Relaxed surfaces of GaMgCoO4 (Imma)

Miller indices refer to the conventional cell with roughly a = 5.8 Å, b = 5.8 Å, c = 8.2 Å. A slab's termination, or an adsorbate's site, needn't be the most stable one. Unless it was free, the lattice is the bulk crystal's, which may come from another functional.

A (001) slab (8 Co, 8 Ga, 8 Mg and 32 O atoms), relaxed in r2SCAN with the first 26 atoms held:
56
Lattice="8.2101 0 0 0.0326 8.21 0 0 0 22.5415" pbc="T T F"
O 6.278 0.12 8.784
O 8.098 1.933 8.784
O 2.189 4.225 8.784
O 4.009 6.038 8.784
Co 0 0 8.858
Co 6.166 2.052 8.858
O 4.233 2.172 8.932
O 6.054 3.985 8.932
Co 4.121 4.105 8.858
Co 2.077 6.157 8.858
O 0.145 6.277 8.932
O 1.965 8.09 8.932
Mg 1.038 3.079 9.916
Mg 5.16 7.184 9.916
O 6.079 2.14 10.782
O 4.208 4.018 10.782
O 1.99 6.245 10.782
O 0.12 8.123 10.782
Ga 2.053 0 10.914
Ga 4.113 2.052 10.914
Ga 6.174 4.105 10.914
Ga 0.024 6.157 10.914
O 4.018 0.087 11.045
O 2.148 1.965 11.045
O 8.139 4.192 11.045
O 6.269 6.07 11.045
O 1.902 2.213 6.635
O 0.051 4.074 6.61
O 6.148 6.189 6.611
O 4.297 8.05 6.635
O 8.056 0.022 6.873
O 6.322 2.03 6.868
Ga 0.057 2.07 6.893
Ga 2.047 4.057 6.893
Mg 6.188 4.116 6.913
O 4.097 4.26 6.876
O 2.098 6.006 6.886
Mg 8.218 6.145 6.913
Ga 4.154 6.206 6.893
Ga 6.142 8.195 6.893
Mg 3.085 1.027 7.648
Mg 3.22 5.01 11.95
Mg 7.16 1.054 12.08
Co 4.094 0.041 12.883
O 2.13 0.147 12.914
O 3.928 1.922 12.855
Co 2.027 2.138 12.883
Co 8.186 4.116 12.882
O 6.306 4.29 12.856
O 8.089 6.08 12.914
Co 6.098 6.191 12.882
O 0.178 2.291 13.016
O 5.951 8.041 13.016
O 1.875 4.141 13.067
O 4.092 6.352 13.068
Mg 1.739 6.499 13.42

A (001) slab (8 Co, 8 Ga, 8 Mg and 32 O atoms), relaxed in r2SCAN with the first 15 atoms held:
56
Lattice="8.2101 0 0 0.0326 8.21 0 0 0 22.5415" pbc="T T F"
Mg 1.739 6.499 6.616
O 0.178 2.291 7.019
O 1.875 4.141 6.969
O 4.092 6.352 6.968
O 5.951 8.041 7.02
O 2.13 0.147 7.122
O 8.089 6.08 7.121
Co 4.094 0.041 7.152
O 3.928 1.922 7.18
Co 2.027 2.138 7.153
Co 8.186 4.116 7.154
O 6.306 4.29 7.18
Co 6.098 6.191 7.154
Mg 7.16 1.054 7.956
Mg 3.22 5.01 8.086
O 3.97 0.089 8.999
O 2.13 1.999 8.995
O 8.127 4.252 8.998
O 6.246 6.078 8.992
Ga 2.013 0.041 9.114
Ga 4.144 2.052 9.084
Ga 6.168 4.071 9.092
Ga 8.199 6.203 9.124
O 1.987 6.26 9.115
O 6.094 2.112 9.248
O 0.097 8.16 9.223
O 4.231 3.981 9.293
Mg 0.995 3.109 10.091
Mg 5.158 7.202 10.09
Co 0.004 0.02 11.135
Co 6.156 2.043 11.147
O 4.218 2.144 11.114
O 6.019 3.939 11.118
Co 2.088 6.17 11.097
O 0.186 6.328 11.083
O 1.98 8.115 11.088
O 6.288 0.122 11.181
O 8.084 1.937 11.182
Co 4.123 4.083 11.158
O 2.192 4.24 11.154
O 4.008 6.023 11.155
Mg 3.078 1.027 12.367
O 8.058 0.032 13.115
O 6.325 2.023 13.138
Ga 0.052 2.078 13.085
Ga 2.043 4.07 13.061
Mg 6.181 4.114 13.111
O 4.081 4.273 13.136
O 2.1 6.019 13.058
Ga 4.154 6.207 13.061
Mg 8.221 6.155 13.079
Ga 6.146 8.193 13.085
O 1.892 2.23 13.345
O 4.302 8.041 13.348
O 0.051 4.087 13.364
O 6.153 6.19 13.358

A (001) slab with CO added as an adsorbate (1 C, 8 Co, 8 Ga, 8 Mg and 33 O atoms), relaxed in r2SCAN with the first 15 atoms held:
58
Lattice="8.2101 0 0 0.0326 8.21 0 0 0 22.5415" pbc="T T F"
O 1.902 2.213 6.641
O 0.051 4.074 6.616
O 6.148 6.189 6.617
O 4.297 8.05 6.64
O 8.056 0.022 6.879
O 6.322 2.03 6.874
Ga 0.057 2.07 6.899
Ga 2.047 4.057 6.898
Mg 6.188 4.116 6.919
O 4.097 4.26 6.882
O 2.098 6.006 6.891
Mg 8.218 6.145 6.919
Ga 4.154 6.206 6.899
Ga 6.142 8.195 6.898
Mg 3.085 1.027 7.654
O 6.279 0.113 8.811
O 8.096 1.941 8.811
O 2.198 4.239 8.813
O 4.002 6.023 8.813
Co 8.207 0.02 8.851
Co 6.169 2.033 8.852
O 4.224 2.147 8.886
O 6.023 3.94 8.891
Co 4.114 4.095 8.877
Co 2.084 6.167 8.871
O 0.174 6.324 8.888
O 1.974 8.118 8.882
Mg 1.05 3.111 9.912
Mg 5.152 7.148 9.912
O 6.116 2.091 10.76
O 4.244 3.972 10.817
Ga 6.196 4.059 10.846
Ga 8.211 6.203 10.842
O 1.958 6.29 10.793
O 0.085 8.172 10.759
Ga 2.01 0.029 10.853
Ga 4.158 2.026 10.857
O 4.006 0.083 10.991
O 2.161 1.967 10.998
O 8.134 4.214 10.992
O 6.278 6.048 10.999
Mg 7.19 1.026 12.062
O 2.205 0.075 12.836
O 3.967 1.943 12.838
Co 2.037 2.068 12.835
Co 0.044 4.084 12.825
O 6.283 4.249 12.836
O 8.162 6.01 12.831
Mg 2.097 6.141 12.79
Co 6.172 6.18 12.833
Co 4.163 8.181 12.827
Mg 4.105 4.12 12.863
O 0.209 2.253 12.983
O 1.988 4.028 13.028
O 4.213 6.236 13.028
O 5.995 8.007 12.982
C 4.626 3.65 15.1
O 5.052 3.271 16.069

A (001) slab with CO added as an adsorbate (1 C, 8 Co, 8 Ga, 8 Mg and 33 O atoms), relaxed in r2SCAN with the first 15 atoms held:
58
Lattice="8.2101 0 0 0.0326 8.21 0 0 0 22.5415" pbc="T T F"
Mg 1.739 6.499 6.616
O 0.178 2.291 7.019
O 1.875 4.141 6.969
O 4.092 6.352 6.968
O 5.951 8.041 7.02
O 2.13 0.147 7.122
O 8.089 6.08 7.121
Co 4.094 0.041 7.152
O 3.928 1.922 7.18
Co 2.027 2.138 7.153
Co 8.186 4.116 7.154
O 6.306 4.29 7.18
Co 6.098 6.191 7.154
Mg 7.16 1.054 7.956
Mg 3.22 5.01 8.086
O 3.97 0.091 8.999
O 2.131 2 8.994
O 8.126 4.253 8.998
O 6.246 6.077 8.992
Ga 2.013 0.042 9.111
Ga 4.145 2.054 9.085
Ga 6.17 4.073 9.099
Ga 8.199 6.204 9.119
O 1.987 6.261 9.111
O 0.097 8.161 9.22
O 6.096 2.116 9.252
O 4.234 3.984 9.296
Mg 0.993 3.107 10.087
Mg 5.156 7.199 10.087
Co 0.003 0.018 11.13
O 4.217 2.143 11.116
O 6.017 3.938 11.142
O 2.189 4.239 11.147
Co 2.085 6.169 11.091
O 0.185 6.327 11.075
O 1.978 8.113 11.083
O 6.287 0.119 11.175
O 8.083 1.936 11.18
Co 6.154 2.043 11.152
Co 4.121 4.082 11.161
O 4.006 6.023 11.153
Mg 3.075 1.024 12.361
O 8.061 0.025 13.108
O 6.325 2.003 13.139
Ga 0.055 2.069 13.078
Ga 2.033 4.068 13.053
O 4.06 4.274 13.139
O 2.093 6.022 13.052
Mg 8.213 6.146 13.063
Ga 4.145 6.21 13.054
Ga 6.145 8.183 13.077
Mg 6.169 4.102 13.178
O 1.894 2.225 13.345
O 4.297 8.043 13.349
O 0.057 4.082 13.362
O 6.147 6.199 13.355
C 5.716 3.681 15.524
O 5.339 3.331 16.524

A (001) slab with CO added as an adsorbate (1 C, 8 Co, 8 Ga, 8 Mg and 33 O atoms), relaxed in r2SCAN with the first 15 atoms held:
58
Lattice="8.2101 0 0 0.0326 8.21 0 0 0 22.5415" pbc="T T F"
O 1.902 2.213 6.641
O 0.051 4.074 6.616
O 6.148 6.189 6.617
O 4.297 8.05 6.64
O 8.056 0.022 6.879
O 6.322 2.03 6.874
Ga 0.057 2.07 6.899
Ga 2.047 4.057 6.898
Mg 6.188 4.116 6.919
O 4.097 4.26 6.882
O 2.098 6.006 6.891
Mg 8.218 6.145 6.919
Ga 4.154 6.206 6.899
Ga 6.142 8.195 6.898
Mg 3.085 1.027 7.654
O 6.287 0.114 8.805
O 8.091 1.932 8.806
Co 4.128 4.075 8.828
O 2.195 4.236 8.819
O 4.007 6.021 8.818
Co 0.001 0.019 8.854
Co 6.161 2.032 8.852
O 4.226 2.136 8.881
O 6.029 3.931 8.884
Co 2.09 6.167 8.885
O 0.186 6.326 8.903
O 1.975 8.111 8.906
Mg 1.013 3.096 9.905
Mg 5.151 7.197 9.897
O 4.252 3.953 10.683
O 6.095 2.09 10.757
Ga 8.179 6.211 10.849
O 0.086 8.166 10.772
Ga 1.995 0.083 10.878
Ga 4.13 2.038 10.915
Ga 6.184 4.046 10.894
O 1.982 6.269 10.898
O 3.954 0.082 10.98
O 2.132 2.017 11.035
O 8.134 4.261 10.969
O 6.231 6.061 10.988
Mg 3.265 4.974 11.861
Mg 7.155 1.051 12.087
Co 4.092 0.008 12.821
O 3.977 1.898 12.838
Co 8.194 4.139 12.807
O 6.307 4.274 12.807
Co 6.088 6.174 12.827
O 2.135 0.152 12.889
O 8.05 6.092 12.855
Co 2.058 2.13 12.98
O 0.156 2.32 12.97
O 1.881 4.198 13.016
O 4.115 6.324 12.986
O 5.938 8.015 12.956
Mg 1.745 6.454 13.228
C 2.116 2.245 14.733
O 2.162 2.375 15.859

A (001) slab with CO added as an adsorbate (1 C, 8 Co, 8 Ga, 8 Mg and 33 O atoms), relaxed in r2SCAN with the first 15 atoms held:
58
Lattice="8.2101 0 0 0.0326 8.21 0 0 0 22.5415" pbc="T T F"
O 1.902 2.213 6.641
O 0.051 4.074 6.616
O 6.148 6.189 6.617
O 4.297 8.05 6.64
O 8.056 0.022 6.879
O 6.322 2.03 6.874
Ga 0.057 2.07 6.899
Ga 2.047 4.057 6.898
Mg 6.188 4.116 6.919
O 4.097 4.26 6.882
O 2.098 6.006 6.891
Mg 8.218 6.145 6.919
Ga 4.154 6.206 6.899
Ga 6.142 8.195 6.898
Mg 3.085 1.027 7.654
O 6.285 0.116 8.805
O 8.092 1.93 8.806
Co 4.131 4.08 8.83
O 2.195 4.235 8.818
O 4.004 6.023 8.816
Co 8.207 0.012 8.854
Co 6.165 2.037 8.851
O 4.23 2.141 8.878
O 6.033 3.936 8.887
Co 2.088 6.16 8.884
O 0.183 6.317 8.906
O 1.973 8.104 8.898
Mg 0.974 3.137 9.904
Mg 5.143 7.201 9.893
O 4.259 3.964 10.684
O 6.104 2.097 10.757
O 0.084 8.149 10.769
Ga 1.994 0.062 10.857
Ga 4.153 2.046 10.902
Ga 6.197 4.056 10.908
Ga 8.177 6.182 10.857
O 1.984 6.256 10.906
O 3.95 0.095 10.975
O 2.13 2.018 10.973
O 8.122 4.252 11.032
O 6.223 6.076 10.993
Mg 3.277 4.945 11.905
Mg 7.157 1.042 12.073
Co 4.05 0.055 12.82
O 3.909 1.942 12.81
Co 2.007 2.172 12.812
O 6.232 4.317 12.831
Co 6.048 6.222 12.827
O 2.103 0.197 12.854
O 8.029 6.13 12.877
O 0.168 2.289 12.966
O 1.879 4.147 13.012
Co 8.143 4.17 12.983
O 4.076 6.363 12.992
O 5.906 8.059 12.96
Mg 1.741 6.503 13.18
C 7.972 4.028 14.722
O 7.818 3.879 15.837

A (001) slab with CO added as an adsorbate (1 C, 8 Co, 8 Ga, 8 Mg and 33 O atoms), relaxed in r2SCAN with the first 15 atoms held:
58
Lattice="8.2101 0 0 0.0326 8.21 0 0 0 22.5415" pbc="T T F"
O 1.902 2.213 6.641
O 0.051 4.074 6.616
O 6.148 6.189 6.617
O 4.297 8.05 6.64
O 8.056 0.022 6.879
O 6.322 2.03 6.874
Ga 0.057 2.07 6.899
Ga 2.047 4.057 6.898
Mg 6.188 4.116 6.919
O 4.097 4.26 6.882
O 2.098 6.006 6.891
Mg 8.218 6.145 6.919
Ga 4.154 6.206 6.899
Ga 6.142 8.195 6.898
Mg 3.085 1.027 7.654
O 6.286 0.116 8.806
O 8.09 1.931 8.805
Co 4.126 4.079 8.834
O 2.194 4.235 8.817
O 4.005 6.022 8.817
Co -0.001 0.016 8.855
Co 6.161 2.037 8.853
O 4.226 2.14 8.887
O 6.027 3.935 8.891
Co 2.087 6.163 8.88
O 0.183 6.322 8.904
O 1.974 8.108 8.901
Mg 0.999 3.109 9.893
Mg 5.152 7.195 9.896
O 4.241 3.966 10.696
O 6.102 2.1 10.759
O 0.088 8.162 10.773
Ga 2.004 0.046 10.87
Ga 4.151 2.043 10.92
Ga 6.174 4.06 10.908
Ga 8.187 6.205 10.858
O 1.983 6.257 10.875
O 3.96 0.085 10.983
O 2.134 2.001 10.99
O 8.13 4.255 10.985
O 6.237 6.067 10.993
Mg 3.236 4.991 11.88
Mg 7.157 1.053 12.083
Co 4.08 0.024 12.827
O 3.926 1.914 12.828
Co 2.023 2.142 12.832
Co 8.194 4.127 12.826
O 6.308 4.282 12.822
Co 6.088 6.187 12.832
O 2.118 0.174 12.868
O 8.057 6.087 12.865
O 0.174 2.305 12.972
O 1.889 4.091 12.988
O 4.14 6.331 12.989
O 5.936 8.034 12.968
Mg 1.679 6.551 13.346
C 2.515 5.569 15.212
O 3.046 4.969 16.001

A (001) slab with CO added as an adsorbate (1 C, 8 Co, 8 Ga, 8 Mg and 33 O atoms), relaxed in r2SCAN with the first 15 atoms held:
58
Lattice="8.2101 0 0 0.0326 8.21 0 0 0 22.5415" pbc="T T F"
O 1.902 2.213 6.641
O 0.051 4.074 6.616
O 6.148 6.189 6.617
O 4.297 8.05 6.64
O 8.056 0.022 6.879
O 6.322 2.03 6.874
Ga 0.057 2.07 6.899
Ga 2.047 4.057 6.898
Mg 6.188 4.116 6.919
O 4.097 4.26 6.882
O 2.098 6.006 6.891
Mg 8.218 6.145 6.919
Ga 4.154 6.206 6.899
Ga 6.142 8.195 6.898
Mg 3.085 1.027 7.654
O 6.29 0.11 8.812
O 8.103 1.933 8.811
Co 6.179 2.026 8.833
O 4.238 2.15 8.837
Co 4.114 4.097 8.813
O 2.188 4.238 8.822
O 4.006 6.034 8.822
Co 0.009 0.013 8.874
O 6.026 3.933 8.856
Co 2.082 6.174 8.896
O 0.181 6.322 8.931
O 1.982 8.119 8.938
Mg 1.011 3.105 9.924
Mg 5.162 7.19 9.925
O 6.115 2.092 10.744
O 4.231 3.98 10.676
Ga 4.153 2.048 10.791
Ga 6.174 4.064 10.786
O 0.103 8.154 10.805
Ga 2.036 0.081 10.925
Ga 8.161 6.18 10.909
O 1.97 6.277 10.914
O 4.008 0.149 11.013
O 2.217 2.042 11.021
O 8.07 4.215 11.016
O 6.201 5.995 11.027
Mg 3.214 5.025 11.866
Mg 7.2 1.021 12.09
Co 4.14 0.043 12.935
O 2.19 0.235 12.928
O 4.295 2.269 12.865
O 5.95 3.918 12.861
Co 8.188 4.081 12.932
O 8.009 6.031 12.924
Co 2.022 2.225 12.96
Co 6.023 6.203 12.961
O 0.216 2.271 13.077
O 1.845 4.233 13.089
O 4.015 6.386 13.092
O 5.981 8.008 13.079
Mg 1.717 6.526 13.338
C 5.167 3.053 13.593
O 5.23 2.991 14.787

A (001) slab with CO added as an adsorbate (1 C, 8 Co, 8 Ga, 8 Mg and 33 O atoms), relaxed in r2SCAN with the first 15 atoms held:
58
Lattice="8.2101 0 0 0.0326 8.21 0 0 0 22.5415" pbc="T T F"
O 1.902 2.213 6.641
O 0.051 4.074 6.616
O 6.148 6.189 6.617
O 4.297 8.05 6.64
O 8.056 0.022 6.879
O 6.322 2.03 6.874
Ga 0.057 2.07 6.899
Ga 2.047 4.057 6.898
Mg 6.188 4.116 6.919
O 4.097 4.26 6.882
O 2.098 6.006 6.891
Mg 8.218 6.145 6.919
Ga 4.154 6.206 6.899
Ga 6.142 8.195 6.898
Mg 3.085 1.027 7.654
O 6.288 0.115 8.804
O 8.091 1.932 8.806
Co 4.127 4.075 8.828
O 2.195 4.235 8.819
O 4.006 6.02 8.818
Co 0.001 0.019 8.854
Co 6.161 2.033 8.852
O 4.227 2.136 8.882
O 6.028 3.931 8.885
Co 2.089 6.166 8.885
O 0.186 6.326 8.903
O 1.976 8.111 8.906
Mg 1.014 3.095 9.907
Mg 5.15 7.198 9.894
O 4.251 3.953 10.682
O 6.096 2.09 10.757
Ga 8.179 6.212 10.849
O 0.087 8.166 10.771
Ga 1.996 0.081 10.877
Ga 4.131 2.037 10.914
Ga 6.181 4.047 10.894
O 1.983 6.268 10.899
O 3.955 0.081 10.981
O 2.135 2.016 11.035
O 8.132 4.262 10.968
O 6.231 6.064 10.987
Mg 3.266 4.969 11.863
Mg 7.158 1.054 12.086
Co 4.092 0.007 12.821
O 3.978 1.898 12.838
Co 8.192 4.14 12.807
O 6.306 4.275 12.806
Co 6.088 6.176 12.826
O 2.135 0.152 12.891
O 8.051 6.092 12.854
Co 2.06 2.132 12.98
O 0.158 2.323 12.968
O 1.88 4.193 13.015
O 4.113 6.324 12.985
O 5.941 8.02 12.957
Mg 1.744 6.455 13.225
C 2.108 2.216 14.733
O 2.138 2.296 15.865

A (001) slab with CO added as an adsorbate (1 C, 8 Co, 8 Ga, 8 Mg and 33 O atoms), relaxed in r2SCAN with the first 15 atoms held:
58
Lattice="8.2101 0 0 0.0326 8.21 0 0 0 22.5415" pbc="T T F"
O 1.902 2.213 6.641
O 0.051 4.074 6.616
O 6.148 6.189 6.617
O 4.297 8.05 6.64
O 8.056 0.022 6.879
O 6.322 2.03 6.874
Ga 0.057 2.07 6.899
Ga 2.047 4.057 6.898
Mg 6.188 4.116 6.919
O 4.097 4.26 6.882
O 2.098 6.006 6.891
Mg 8.218 6.145 6.919
Ga 4.154 6.206 6.899
Ga 6.142 8.195 6.898
Mg 3.085 1.027 7.654
O 6.287 0.115 8.807
O 8.091 1.933 8.805
Co 4.125 4.075 8.83
O 2.193 4.236 8.816
O 4.005 6.022 8.819
Co 0.003 0.019 8.855
Co 6.162 2.034 8.852
O 4.227 2.135 8.883
O 6.025 3.932 8.885
Co 2.09 6.163 8.885
O 0.187 6.325 8.903
O 1.979 8.108 8.904
Mg 0.992 3.12 9.893
Mg 5.125 7.221 9.908
O 4.241 3.947 10.684
O 6.104 2.098 10.758
Ga 8.169 6.216 10.845
O 0.1 8.166 10.769
Ga 2.026 0.056 10.872
Ga 4.153 2.019 10.918
Ga 6.168 4.058 10.893
O 1.984 6.257 10.907
O 3.961 0.092 11.031
O 2.125 2.016 10.992
O 8.116 4.267 10.976
O 6.219 6.073 10.977
Mg 3.28 4.949 11.906
Mg 7.166 1.053 12.075
O 3.891 1.988 12.836
Co 1.988 2.185 12.828
Co 8.161 4.16 12.818
O 6.275 4.3 12.806
O 8.031 6.106 12.85
Co 6.06 6.203 12.812
O 2.078 0.2 12.883
Co 4.038 0.075 12.985
O 0.151 2.337 12.958
O 1.854 4.161 12.991
O 4.088 6.338 13.016
O 5.952 8.043 12.971
Mg 1.726 6.487 13.183
C 4.186 0.239 14.722
O 4.347 0.382 15.837

A (001) slab (8 Co, 8 Ga, 8 Mg and 32 O atoms), relaxed in r2SCAN with the first 15 atoms held:
56
Lattice="8.2101 0 0 0.0326 8.21 0 0 0 22.5415" pbc="T T F"
O 1.902 2.213 6.641
O 0.051 4.074 6.616
O 6.148 6.189 6.617
O 4.297 8.05 6.64
O 8.056 0.022 6.879
O 6.322 2.03 6.874
Ga 0.057 2.07 6.899
Ga 2.047 4.057 6.898
Mg 6.188 4.116 6.919
O 4.097 4.26 6.882
O 2.098 6.006 6.891
Mg 8.218 6.145 6.919
Ga 4.154 6.206 6.899
Ga 6.142 8.195 6.898
Mg 3.085 1.027 7.654
O 6.286 0.116 8.805
O 8.092 1.932 8.805
Co 4.128 4.077 8.829
O 2.195 4.235 8.817
O 4.005 6.022 8.817
Co -0.001 0.017 8.855
Co 6.163 2.036 8.853
O 4.229 2.138 8.883
O 6.029 3.934 8.887
Co 2.088 6.163 8.885
O 0.184 6.323 8.905
O 1.974 8.108 8.903
Mg 0.995 3.116 9.896
Mg 5.146 7.2 9.897
O 4.248 3.956 10.683
O 6.105 2.096 10.759
O 0.085 8.165 10.77
Ga 1.998 0.059 10.87
Ga 4.154 2.037 10.917
Ga 6.177 4.056 10.906
Ga 8.174 6.211 10.857
O 1.984 6.257 10.898
O 3.953 0.088 10.981
O 2.132 2.013 10.992
O 8.123 4.263 10.981
O 6.225 6.071 10.994
Mg 3.274 4.951 11.898
Mg 7.158 1.053 12.097
Co 4.063 0.034 12.827
O 3.921 1.926 12.823
Co 2.017 2.16 12.835
Co 8.183 4.146 12.824
O 6.292 4.289 12.818
Co 6.074 6.193 12.834
O 2.108 0.18 12.868
O 8.049 6.1 12.862
O 0.173 2.322 12.964
O 1.874 4.148 12.996
O 4.089 6.344 12.997
O 5.92 8.038 12.964
Mg 1.747 6.482 13.21

A (001) slab with H2O added as an adsorbate (8 Co, 8 Ga, 2 H, 8 Mg and 33 O atoms), relaxed in r2SCAN with the first 15 atoms held:
59
Lattice="8.2101 0 0 0.0326 8.21 0 0 0 22.5415" pbc="T T F"
O 1.902 2.213 6.641
O 0.051 4.074 6.616
O 6.148 6.189 6.617
O 4.297 8.05 6.64
O 8.056 0.022 6.879
O 6.322 2.03 6.874
Ga 0.057 2.07 6.899
Ga 2.047 4.057 6.898
Mg 6.188 4.116 6.919
O 4.097 4.26 6.882
O 2.098 6.006 6.891
Mg 8.218 6.145 6.919
Ga 4.154 6.206 6.899
Ga 6.142 8.195 6.898
Mg 3.085 1.027 7.654
O 6.286 0.12 8.809
O 8.088 1.932 8.809
Co 4.118 4.088 8.85
O 2.19 4.234 8.815
O 4.006 6.025 8.815
Co 0.002 0.014 8.858
Co 6.156 2.043 8.854
O 4.218 2.147 8.901
O 6.018 3.942 8.901
Co 2.086 6.164 8.863
O 0.181 6.321 8.897
O 1.977 8.109 8.893
Mg 1.017 3.093 9.895
Mg 5.17 7.176 9.895
O 4.209 3.999 10.737
O 6.087 2.115 10.752
O 1.991 6.253 10.798
O 0.104 8.148 10.783
Ga 2.029 0.009 10.869
Ga 4.139 2.059 10.925
Ga 6.16 4.072 10.915
Ga 8.226 6.183 10.857
O 3.984 0.066 10.993
O 2.141 1.964 10.995
O 8.147 4.234 10.994
O 6.276 6.063 10.997
Mg 3.148 5.078 11.917
Mg 7.145 1.066 12.029
O 3.95 1.872 12.84
Co 2.048 2.091 12.837
Co 0.017 4.075 12.832
O 6.347 4.261 12.834
Co 6.143 6.162 12.836
Co 4.168 8.202 12.834
O 2.155 0.151 12.878
O 8.081 6.055 12.875
O 0.186 2.245 12.977
O 1.924 3.959 12.995
O 4.275 6.294 12.995
O 5.997 8.025 12.978
Mg 1.248 6.987 13.769
H 2.249 4.885 14.329
H 3.349 5.98 14.322
O 2.451 5.783 14.753

A (001) slab with H2O added as an adsorbate (8 Co, 8 Ga, 2 H, 8 Mg and 33 O atoms), relaxed in r2SCAN with the first 15 atoms held:
59
Lattice="8.2101 0 0 0.0326 8.21 0 0 0 22.5415" pbc="T T F"
Mg 1.739 6.499 6.616
O 0.178 2.291 7.019
O 1.875 4.141 6.969
O 4.092 6.352 6.968
O 5.951 8.041 7.02
O 2.13 0.147 7.122
O 8.089 6.08 7.121
Co 4.094 0.041 7.152
O 3.928 1.922 7.18
Co 2.027 2.138 7.153
Co 8.186 4.116 7.154
O 6.306 4.29 7.18
Co 6.098 6.191 7.154
Mg 7.16 1.054 7.956
Mg 3.22 5.01 8.086
O 3.971 0.091 8.999
O 2.133 2 8.994
O 8.125 4.254 8.997
O 6.245 6.076 8.992
Ga 2.014 0.041 9.108
Ga 4.146 2.054 9.085
Ga 6.17 4.075 9.104
Ga 8.199 6.205 9.116
O 1.987 6.262 9.106
O 0.098 8.162 9.215
O 6.096 2.121 9.252
O 4.235 3.987 9.304
Mg 0.991 3.106 10.082
Mg 5.153 7.195 10.087
Co 0.003 0.018 11.124
O 4.216 2.142 11.116
O 2.185 4.239 11.141
Co 2.084 6.17 11.086
O 0.184 6.328 11.069
O 1.977 8.113 11.078
O 6.287 0.12 11.166
O 8.084 1.935 11.176
Co 6.153 2.043 11.152
O 6.013 3.936 11.159
Co 4.119 4.078 11.167
O 4.003 6.02 11.156
Mg 3.068 1.022 12.356
Ga 2.011 4.075 13.042
O 2.087 6.03 13.044
O 8.063 0.023 13.101
O 6.328 1.991 13.136
Ga 0.056 2.06 13.073
Ga 4.141 6.215 13.054
Mg 8.209 6.152 13.059
Ga 6.143 8.178 13.065
Mg 6.191 4.108 13.221
O 4.034 4.274 13.153
O 1.894 2.226 13.345
O 6.141 6.205 13.329
O 4.293 8.05 13.348
O 0.06 4.083 13.355
H 4.681 3.696 14.909
O 5.577 3.763 15.284
H 5.812 2.858 15.513

A (001) slab with H2O added as an adsorbate (8 Co, 8 Ga, 2 H, 8 Mg and 33 O atoms), relaxed in r2SCAN with the first 15 atoms held:
59
Lattice="8.2101 0 0 0.0326 8.21 0 0 0 22.5415" pbc="T T F"
Mg 1.739 6.499 6.616
O 0.178 2.291 7.019
O 1.875 4.141 6.969
O 4.092 6.352 6.968
O 5.951 8.041 7.02
O 2.13 0.147 7.122
O 8.089 6.08 7.121
Co 4.094 0.041 7.152
O 3.928 1.922 7.18
Co 2.027 2.138 7.153
Co 8.186 4.116 7.154
O 6.306 4.29 7.18
Co 6.098 6.191 7.154
Mg 7.16 1.054 7.956
Mg 3.22 5.01 8.086
O 3.968 0.087 8.999
O 2.129 1.995 8.994
O 8.126 4.253 8.998
O 6.248 6.077 8.992
Ga 2.011 0.037 9.115
Ga 4.143 2.05 9.081
Ga 6.168 4.069 9.088
Ga 8.198 6.199 9.142
O 1.982 6.257 9.125
O 6.094 2.11 9.242
O 0.094 8.154 9.234
O 4.231 3.979 9.286
Mg 0.997 3.11 10.084
Mg 5.162 7.203 10.086
Co 0.007 0.021 11.143
Co 6.155 2.044 11.141
O 4.219 2.143 11.107
O 6.021 3.939 11.107
Co 4.125 4.081 11.15
O 2.194 4.237 11.149
O 4.011 6.021 11.142
Co 2.088 6.169 11.103
O 0.189 6.33 11.121
O 1.981 8.114 11.091
O 6.29 0.124 11.182
O 8.085 1.941 11.172
Mg 3.083 1.03 12.356
Ga 4.17 6.205 13.043
O 8.055 0.072 13.132
O 6.314 2.032 13.126
Ga 0.049 2.104 13.068
Ga 2.058 4.059 13.05
Mg 6.189 4.125 13.097
O 4.092 4.263 13.126
O 2.13 6.012 13.063
Ga 6.135 8.204 13.079
Mg 8.23 6.153 13.195
O 1.898 2.221 13.347
O 6.138 6.2 13.336
O 0.06 4.071 13.353
O 4.292 8.045 13.351
H 0.484 7.594 15
O 0.435 6.665 15.275
H 1.356 6.412 15.391

A (001) slab with H2O added as an adsorbate (8 Co, 8 Ga, 2 H, 8 Mg and 33 O atoms), relaxed in r2SCAN with the first 15 atoms held:
59
Lattice="8.2101 0 0 0.0326 8.21 0 0 0 22.5415" pbc="T T F"
O 1.902 2.213 6.641
O 0.051 4.074 6.616
O 6.148 6.189 6.617
O 4.297 8.05 6.64
O 8.056 0.022 6.879
O 6.322 2.03 6.874
Ga 0.057 2.07 6.899
Ga 2.047 4.057 6.898
Mg 6.188 4.116 6.919
O 4.097 4.26 6.882
O 2.098 6.006 6.891
Mg 8.218 6.145 6.919
Ga 4.154 6.206 6.899
Ga 6.142 8.195 6.898
Mg 3.085 1.027 7.654
O 6.285 0.122 8.813
O 8.085 1.931 8.812
Co 6.149 2.052 8.849
O 2.19 4.234 8.81
O 4.008 6.028 8.81
Co 0.005 0.009 8.859
O 4.209 2.161 8.896
O 6.014 3.951 8.906
Co 4.113 4.099 8.857
Co 2.091 6.16 8.858
O 0.187 6.312 8.896
O 1.979 8.104 8.893
Mg 1.027 3.095 9.889
Mg 5.176 7.155 9.897
O 6.062 2.144 10.738
O 4.184 4.025 10.76
O 2.011 6.223 10.779
O 0.119 8.127 10.785
Ga 4.112 2.076 10.905
Ga 6.138 4.09 10.936
Ga 0.054 6.152 10.859
Ga 2.086 8.183 10.874
O 4.008 0.087 10.967
O 2.113 1.943 11.001
O 8.141 4.189 11.024
O 6.319 6.066 10.989
Mg 7.093 1.029 11.908
Mg 3.124 5.086 12.036
O 2.192 0.099 12.849
O 3.935 1.885 12.82
Co 2.091 2.066 12.845
Co 6.159 6.179 12.827
Co 4.179 8.184 12.809
Co 0.034 4.117 12.864
O 6.357 4.291 12.853
O 8.156 6.027 12.879
O 4.328 6.329 12.941
O 6.02 8.043 12.944
O 0.109 2.178 13.004
O 1.894 3.904 13.018
H 8.209 1.753 13.927
Mg 0.833 7.441 13.851
O 0.146 0.565 14.987
H 7.547 0.526 15.497
